Relaxed structures: I41/a CaZnF4(001) on Pna21 CdP2(100)

1 cell of CaZnF4(001) on 1 of CdP2(100), with [010] along [001]; the film is strained by +3.1% and −1.3% in the plane and −0.4% along its normal. The learned potential PET-MAD placed the film on the substrate, for up to three pairs of terminations. DFT then relaxed up to 6 Å on each side of the interface, with the rest of the substrate held and the rest of the film rigid, and the same atoms of each slab alone.

The strained slab of I41/a CaZnF4(001) alone (7 Ca, 28 F and 7 Zn atoms), relaxed in r2SCAN+rVV10:
42
Lattice="5.1701 0 0 0 5.4024 0 0 0 32" pbc="T T F"
F 1.107 1.769 6.921
F 4.097 4.442 6.921
Zn 0.017 3.106 7.695
Ca 2.602 0.405 7.908
F 3.837 2.133 8.711
F 1.369 4.076 8.709
F 1.383 1.335 9.648
F 3.824 4.875 9.646
Ca 2.602 3.107 10.508
Zn 0.015 0.407 10.633
F 4.247 1.832 11.525
F 0.959 4.386 11.524
F 1.669 1.807 12.289
F 3.537 4.416 12.289
Zn 2.602 0.408 13.248
Ca 0.017 3.111 13.291
F 3.938 1.369 14.26
F 1.259 4.856 14.256
F 1.259 2.154 15.021
F 3.937 4.071 15.017
Ca 0.015 0.41 15.987
Zn 2.601 3.111 16.028
F 3.537 1.718 16.99
F 1.672 4.509 16.987
F 0.952 1.715 17.727
F 4.254 4.508 17.727
Ca 2.602 0.409 18.729
Zn 0.017 3.109 18.686
F 3.844 2.155 19.695
F 1.353 4.07 19.699
F 1.379 1.364 20.491
F 3.82 4.858 20.494
Zn 0.016 0.407 21.465
Ca 2.6 3.109 21.453
F 4.294 1.857 22.36
F 0.92 4.373 22.366
F 1.671 1.798 23.286
F 3.545 4.422 23.282
Ca 0.016 3.106 24.119
Zn 2.6 0.403 24.298
F 3.892 1.539 25.1
F 1.323 4.659 25.105
